Relaxed structures: amorphous Ge46Te41Se13

A learned potential made each cell by melting and quenching, and DFT then relaxed it at 0 K.

A cell of the glass, with its volume free (46 Ge, 13 Se and 41 Te atoms), relaxed in r2SCAN+rVV10:
100
Lattice="14.4811 0 0 0 14.4811 0 0 0 14.4811" pbc="T T T"
Te 8.65 13.246 0.092
Te 3.704 2.526 0.242
Ge 11.163 12.592 0.153
Te 5.922 6.684 0.518
Ge 2.875 0.098 0.746
Ge 11.256 10.123 0.743
Ge 0.91 2.949 0.822
Ge 14.374 12.073 1.183
Te 1.651 5.673 1.692
Te 2.851 8.785 1.699
Te 8.978 9.166 1.656
Ge 13.529 5.971 1.904
Ge 3.616 11.232 1.982
Te 12.478 3.552 2.126
Te 13.372 9.681 2.2
Te 12.372 13.793 2.189
Ge 9.154 0.165 2.315
Te 6.629 1.301 2.282
Te 8.986 5.378 3.064
Ge 2.87 0.019 3.19
Te 5.841 11.588 3.264
Te 1.561 12.214 3.423
Ge 11.106 11.715 3.602
Te 1.126 1.848 3.702
Te 4.77 4.316 3.773
Ge 5.298 14.086 3.803
Se 8.74 12.775 3.949
Se 12.761 6.841 3.958
Ge 11.374 4.821 4.227
Ge 7.052 2.716 4.648
Se 6.08 7.966 4.695
Te 10.181 1.747 4.805
Ge 8.294 7.09 4.893
Ge 2.311 3.963 5.002
Te 9.891 9.163 5.299
Ge 12.707 0.551 5.674
Ge 5.023 6.034 5.76
Te 2.46 6.912 5.934
Te 6.274 0.38 6.072
Te 11.813 12.553 6.056
Ge 9.078 13.903 6.16
Te 3.801 10.746 6.276
Te 13.707 9.276 6.4
Te 14.204 3.956 6.936
Ge 11.606 4.829 6.935
Te 2.22 14.474 6.965
Te 3.723 2.908 7.074
Ge 11.52 7.785 7.08
Ge 10.449 2.592 7.241
Te 8.509 5.888 7.185
Ge 3.461 8.625 7.692
Ge 8.188 9.065 7.699
Ge 2.099 12 7.771
Te 7.651 11.78 8.045
Ge 5.941 5.346 8.068
Ge 0.712 6.41 8.245
Te 12.018 0.825 8.403
Te 8.154 2.557 8.536
Ge 0.344 10.331 8.465
Te 5.595 7.943 9.018
Ge 11.343 11.255 9.112
Ge 13.711 2.816 9.427
Ge 2.426 3.221 9.415
Te 10.428 8.699 9.4
Ge 5.141 1.088 9.484
Se 1.867 8.775 9.47
Ge 2.718 0.027 9.628
Te 11.806 4.9 9.686
Se 2.471 5.613 9.742
Se 3.337 12.112 9.908
Ge 5.962 11.515 10.158
Se 0.336 14.239 10.19
Ge 8.814 14.269 10.181
Se 13.47 10.584 10.409
Ge 9.59 3.607 10.542
Se 4.545 3.062 10.867
Se 8.351 5.555 11.173
Te 10.073 12.023 11.403
Te 6.369 13.97 11.378
Ge 0.142 12.523 11.929
Ge 9.572 1.544 12.076
Ge 5.244 7.15 12.078
Ge 2.703 1.816 12.209
Te 7.385 8.965 12.265
Se 11.937 1.197 12.444
Te 0.742 3.737 12.51
Se 3.866 9.311 12.481
Ge 12.194 13.276 12.472
Te 0.535 7.504 12.687
Te 11.876 4.801 13.143
Se 11.545 8.813 13.221
Ge 9.297 5.296 13.387
Ge 2.369 5.688 13.423
Ge 1.717 9.742 13.855
Te 8.495 2.88 14.132
Ge 12.883 7.042 14.142
Te 0.505 0.306 14.24
Te 4.009 12.52 14.152
Ge 8.309 7.464 14.256
Ge 5.488 9.38 14.434

A cell of the glass, with its volume free (46 Ge, 13 Se and 41 Te atoms), relaxed in r2SCAN+rVV10:
100
Lattice="14.4037 0 0 0 14.4037 0 0 0 14.4037" pbc="T T T"
Ge 9.637 6.059 0.068
Ge 11.621 2.996 0.273
Ge 12.094 9.318 0.259
Te 13.04 13.316 0.498
Te 5.139 8.881 0.555
Te 8.396 11.564 0.737
Te 13.608 5.388 0.896
Te 1.694 1.746 0.951
Te 6.753 4.997 1.006
Ge 3.996 3.461 1.163
Ge 11.117 0.614 1.287
Ge 14.053 10.402 1.409
Te 7.11 0.797 1.703
Ge 10.142 9.912 1.724
Ge 9.186 13.576 2.23
Se 8.97 7.915 2.375
Ge 2.79 8.688 2.457
Te 4.598 12.663 2.688
Ge 6.714 8.965 2.872
Te 10.396 4.429 3.023
Te 0.066 8.109 3.034
Ge 5.988 6.492 3.114
Ge 7.83 3.268 3.292
Te 3.357 6.104 3.29
Se 11.103 10.999 3.644
Te 12.457 0.71 3.705
Ge 5.621 0.304 3.866
Ge 0.964 1.303 4.018
Te 0.302 4.037 4.226
Te 0.825 12.391 4.323
Te 3.907 2.268 4.491
Ge 12.251 3.211 4.501
Ge 9.896 12.943 4.613
Ge 3.357 11.958 4.813
Se 6.62 4.969 4.891
Se 8.773 1.662 5.108
Ge 9.068 6.023 5.141
Te 3.733 9.386 5.066
Ge 0.877 9.276 5.367
Se 7.783 12.203 5.742
Te 11.784 6.937 5.84
Te 7.911 8.704 5.912
Ge 6.983 0.024 5.963
Ge 2.991 5.269 6.032
Ge 12.581 10.137 6.082
Ge 9.118 3.715 6.569
Ge 10.392 9.025 6.768
Te 12.145 12.85 6.784
Ge 3.23 1.224 6.865
Te 0.971 6.922 6.857
Te 0.622 1.143 6.984
Ge 0.413 12.824 6.951
Te 4.19 13.132 7.047
Te 11.663 3.063 7.15
Te 4.733 6.492 7.797
Ge 1.501 10.636 8.046
Ge 12.022 5.636 8.224
Se 5.678 10.494 8.266
Ge 7.353 0.764 8.405
Ge 6.99 8.296 8.433
Se 4.081 2.742 8.542
Ge 2.752 8.164 8.507
Se 9.558 14.297 8.494
Te 7.602 3.336 8.704
Te 13.489 9.674 8.777
Ge 11.548 11.619 9.135
Te 9.459 5.947 9.175
Te 0.3 4.213 9.376
Te 9.917 8.707 9.352
Ge 7.443 11.846 9.637
Se 5.92 13.905 9.894
Ge 2.479 3.121 10.312
Ge 4.415 9.798 10.336
Te 2.372 11.608 10.414
Te 12.812 13.683 10.421
Ge 10.568 0.965 10.479
Ge 11.297 3.505 10.953
Te 2.058 7.528 11.071
Se 1.956 0.952 11.176
Te 5.904 6.058 11.285
Ge 0.163 5.72 11.561
Se 12.402 6.74 11.56
Ge 0.576 9.902 11.873
Ge 3.934 4.473 11.955
Te 6.397 10.865 12.023
Te 11.542 10.327 12.313
Te 13.058 2.173 12.519
Te 9.45 14.097 12.583
Ge 11.737 12.862 12.731
Ge 6.083 13.506 12.653
Te 8.696 7.945 12.853
Te 9.499 3.606 13.04
Te 5.207 2.43 13.176
Ge 3.064 0.854 13.292
Se 3.773 13.021 13.356
Ge 0.652 4.05 13.46
Ge 6.411 6.991 13.672
Ge 11.986 6.913 13.936
Te 3.003 5.584 14.134
Se 1.458 10.311 14.178

A cell of the glass, with its volume free (46 Ge, 13 Se and 41 Te atoms), relaxed in r2SCAN+rVV10:
100
Lattice="14.2929 0 0 0 14.2929 0 0 0 14.2929" pbc="T T T"
Te 5.917 1.672 0.016
Ge 1.936 8.395 0.076
Te 6.029 11.592 0.367
Te 9.193 8.829 0.608
Te 12.818 10.206 0.576
Te 1.494 2.997 1.057
Te 12.799 5.906 1.103
Te 13.771 13.874 1.206
Ge 2.83 6.376 1.268
Ge 7.613 3.134 1.629
Te 1.964 10.48 1.689
Ge 5.759 13.895 1.652
Ge 9.388 1.138 1.769
Ge 11.5 8.143 1.972
Te 5.01 7.638 2.059
Ge 8.614 11.507 2.263
Ge 12.948 2.016 2.433
Te 3.371 13.874 2.675
Te 8.426 6.725 2.848
Ge 4.558 10.187 2.843
Te 5.614 3.925 3.163
Te 11.186 11.752 3.28
Ge 13.643 4.72 3.408
Te 7.72 13.99 3.402
Ge 2.762 2.208 3.454
Ge 9.998 4.491 3.476
Se 10.885 1.379 3.665
Te 1.817 5.862 3.672
Te 7.295 10.267 4.339
Ge 11.704 9.24 4.44
Te 0.439 1.212 4.632
Ge 9.212 8.523 4.646
Ge 0.93 9.059 4.711
Te 11.806 6.199 4.835
Te 0.349 11.736 5.106
Ge 6.673 5.704 5.211
Ge 6.797 2.457 5.329
Te 3.633 9.287 5.41
Se 8.657 4.166 5.621
Ge 0.051 3.58 5.706
Ge 10.13 12.23 5.81
Te 4.862 13.3 5.946
Ge 3.294 3.315 6.292
Ge 2.979 6.761 6.572
Se 12.018 13.834 6.725
Ge 2.666 11.634 6.776
Se 12.123 3.071 6.914
Se 5.612 3.971 7.022
Te 8.228 7.813 6.986
Te 11.258 10.128 7.156
Te 0.63 7.979 7.334
Ge 3.594 0.926 7.424
Ge 12.491 5.502 7.424
Ge 13.384 11.83 7.544
Te 6.888 12.039 7.597
Se 8.746 1.25 7.907
Ge 10.214 6.461 8.158
Se 1.872 3.989 8.272
Te 1.376 13.996 8.305
Ge 10.422 13.904 8.615
Ge 13.432 2.329 9.02
Te 4.364 7.041 9.042
Ge 7.147 14.187 9.065
Te 3.82 10.558 9.221
Ge 4.979 0.978 9.526
Se 8.612 5.277 9.643
Ge 2.076 8.531 9.636
Ge 9.242 11.669 9.568
Se 11.04 7.934 9.947
Ge 3.405 4.72 9.967
Se 11.426 1.204 10.204
Ge 2.452 12.539 10.266
Te 12.797 4.608 10.486
Ge 14.122 9.936 10.642
Te 5.501 3.259 10.685
Ge 9.032 7.313 11.052
Te 11.597 11.386 11.079
Se 8.091 13.304 11.051
Ge 10.228 4.031 11.207
Te 7.519 9.335 11.154
Ge 13.214 13.961 11.239
Te 4.127 13.93 11.635
Se 0.632 1.57 11.928
Te 1.904 5.402 12.045
Se 0.959 11.726 11.964
Te 8.4 2.319 12.321
Te 5.978 5.985 12.647
Te 3.738 9.157 12.594
Te 13.928 8.315 12.861
Ge 13.971 3.618 12.997
Te 10.04 5.943 13.131
Ge 12.1 0.048 13.509
Ge 10.581 10.704 13.467
Ge 7.827 4.504 13.778
Ge 6.198 8.49 13.785
Ge 3.413 11.668 13.824
Ge 3.593 4.426 14.031
Ge 1.698 0.577 14.085
Te 11.599 2.562 14.171
Te 9.801 13.162 14.158

A cell of the glass, with its volume free (46 Ge, 13 Se and 41 Te atoms), relaxed in r2SCAN+rVV10:
100
Lattice="14.5784 0 0 0 14.5784 0 0 0 14.5784" pbc="T T T"
Se 10.644 13.913 0.058
Te 3.907 1.788 0.334
Se 4.006 6.571 0.431
Ge 0.913 11.456 0.458
Te 6.618 13.631 0.735
Te 3.301 12.389 0.908
Ge 7.488 6.104 0.951
Ge 0.151 8.2 0.985
Se 9.785 5.299 1.346
Te 1.024 4.282 1.4
Ge 7.587 8.49 1.579
Ge 2.015 6.662 1.736
Ge 11.153 7.247 1.773
Ge 9.087 12.993 1.836
Se 9.866 9.255 1.915
Ge 6.006 1.411 2.079
Te 11.962 2.577 2.252
Te 14.49 10.288 2.583
Te 0.843 0.633 2.68
Te 6.382 4.84 2.918
Ge 13.651 4.359 3.118
Te 8.786 0.671 3.339
Ge 3.434 9.491 3.457
Ge 2.484 13.174 3.49
Ge 8.971 4.238 3.722
Te 12.732 6.73 3.826
Te 6.295 9.077 3.797
Te 4.923 14.295 4.041
Ge 11.21 0.961 4.209
Te 2.494 7.104 4.235
Te 11.864 13.053 4.548
Ge 1.153 1.878 4.943
Ge 14.513 12.733 5.107
Se 3.115 3.169 5.311
Se 14.156 3.695 5.347
Te 9.365 6.457 5.257
Ge 6.828 6.919 5.314
Ge 4.958 5.264 5.93
Te 3.615 10.81 5.895
Ge 4.56 1.388 6.292
Te 6.731 3.162 6.274
Se 7.716 14.119 6.421
Te 11.124 2.309 6.464
Se 14 10.941 6.761
Te 0.394 0.283 6.964
Te 7.001 8.826 7.328
Ge 9.164 11.325 7.332
Te 0.82 7.028 7.545
Ge 4.292 8.548 7.55
Ge 9.649 0.462 7.55
Ge 1.589 10.832 7.7
Ge 12.735 6.334 8.332
Te 10.615 9.155 8.26
Te 11.216 13.02 8.314
Ge 2.155 13.228 8.298
Te 4.802 5.849 8.59
Ge 2.242 4.833 8.671
Ge 6.812 14 8.674
Ge 6.423 3.623 9.062
Te 13.596 3.917 9.297
Te 8.988 5.383 9.276
Ge 4.378 14.043 9.322
Ge 8.429 8.05 9.512
Te 8.428 1.368 9.713
Te 7.708 11.725 9.706
Te 3.942 1.971 9.774
Ge 1.136 1.525 9.948
Te 4.288 9.805 9.922
Ge 12.509 10.145 9.965
Ge 0.933 7.906 10.055
Ge 11.226 2.863 10.249
Ge 1.716 10.322 10.231
Se 1.13 13.657 10.384
Ge 9.91 12.966 10.732
Te 12.968 7.568 10.825
Te 12.349 0.561 11.178
Te 2.137 5.891 11.273
Ge 14.214 4.718 11.906
Ge 9.229 5.467 11.945
Te 4.563 12.981 11.882
Se 5.46 3.898 12.048
Se 6.089 7.091 12.011
Ge 7.743 8.962 11.987
Te 10.796 10.836 12.026
Ge 9.726 0.389 12.39
Te 0.958 2.342 12.577
Te 11.167 3.9 12.697
Se 9.731 7.638 12.72
Ge 6.903 14.183 12.669
Ge 5.939 1.856 13.217
Ge 7.19 5.056 13.25
Ge 4.356 8.436 13.336
Te 1.118 9.405 13.419
Te 14.074 13 13.389
Ge 2.716 14.277 13.549
Ge 13.3 1.154 13.678
Ge 11.868 11.745 14.435
Te 8.067 2.621 14.478
Se 12.668 7.486 14.529
Te 6.334 10.044 14.505

A cell of the glass, with its volume free (46 Ge, 13 Se and 41 Te atoms), relaxed in r2SCAN+rVV10:
100
Lattice="14.4322 0 0 0 14.4322 0 0 0 14.4322" pbc="T T T"
Ge 6.083 4.199 0.226
Te 0.194 2.554 0.39
Se 9.482 7.812 0.661
Ge 6.993 12.752 0.665
Ge 3.11 7.062 0.829
Se 3.853 3.793 0.856
Se 14.182 13.019 0.882
Ge 13.744 8.267 0.972
Ge 6.198 10.339 1.156
Ge 9.242 2.215 1.485
Ge 13.294 4.693 1.548
Ge 13.015 0.647 1.737
Se 1.525 9.025 1.674
Ge 7.791 8.684 2.121
Ge 3.369 12.521 2.105
Te 5.142 0.096 2.279
Te 7.287 4.569 2.578
Te 8.972 11.056 2.698
Ge 1.037 12.918 2.856
Se 4.328 6.996 3.023
Se 8.377 0.521 3.07
Te 1.127 4.92 3.071
Ge 4.432 4.44 3.218
Te 12.384 7.529 3.157
Te 11.416 3.094 3.345
Te 4.621 10.617 3.361
Ge 12.028 10.353 3.459
Te 0.755 0.903 3.905
Ge 6.963 6.982 3.912
Ge 1.964 8.964 4.179
Se 11.571 13.562 4.197
Ge 0.29 7.01 4.487
Te 0.127 11.024 4.591
Ge 10.052 1.189 4.75
Ge 5.915 13.727 4.67
Ge 7.744 11.936 4.858
Te 9.634 6.626 5.109
Te 3.442 13.235 5.521
Ge 11.327 4.414 5.795
Ge 10.061 12.455 5.789
Ge 13.613 14.121 5.801
Ge 0.388 3.571 5.861
Te 6.695 9.811 6.092
Te 11.181 10.074 6.14
Te 6.483 1.145 6.471
Te 5.93 4.995 6.468
Te 4.089 7.2 6.795
Se 9.327 3.226 6.912
Te 14.19 6.024 6.864
Te 2.91 3.249 7.142
Ge 8.419 5.463 7.146
Ge 4.005 0.779 7.164
Te 13.041 1.97 7.21
Ge 8.905 8.774 7.43
Te 2.591 9.883 7.7
Ge 4.948 11.454 7.695
Te 10.082 13.9 7.968
Te 14.233 12.54 8.255
Ge 7.622 12.694 8.45
Ge 11.098 3.903 8.877
Ge 11.227 11.414 8.958
Ge 4.313 6.586 9.34
Ge 4.329 4.09 9.449
Te 3.526 14.206 9.535
Se 6.445 2.925 9.636
Te 9.356 6.004 9.589
Te 8.806 10.421 9.602
Ge 12.813 14.43 9.707
Ge 1.65 1.827 9.803
Te 12.507 8.712 9.756
Te 6.485 7.954 9.905
Ge 5.282 10.281 9.982
Ge 2.945 9.558 10.318
Ge 13.794 11 10.38
Te 10.002 1.933 10.472
Se 7.352 13.752 10.697
Te 13.523 4.672 10.811
Se 2.517 7.245 10.751
Ge 5.343 1.235 11.296
Te 11.808 12.428 11.487
Se 0.192 0.613 11.552
Te 3.066 3.321 11.604
Ge 7.94 4.051 11.588
Ge 6.43 11.715 11.706
Ge 11.265 8.454 12.142
Te 1.378 10.782 12.05
Ge 13.545 2.563 12.437
Ge 12.289 6.151 12.639
Ge 11.153 2.295 12.766
Te 6.188 5.958 12.776
Ge 8.641 8.24 12.802
Te 8.49 11.025 13.212
Te 4.838 13.139 13.276
Te 7.24 2.055 13.654
Te 10.47 4.611 13.863
Te 4.522 9.181 13.883
Te 12.527 10.031 13.921
Se 14.307 6.327 14.053
Ge 3.017 11.401 14.244
Te 10.724 0.329 14.377
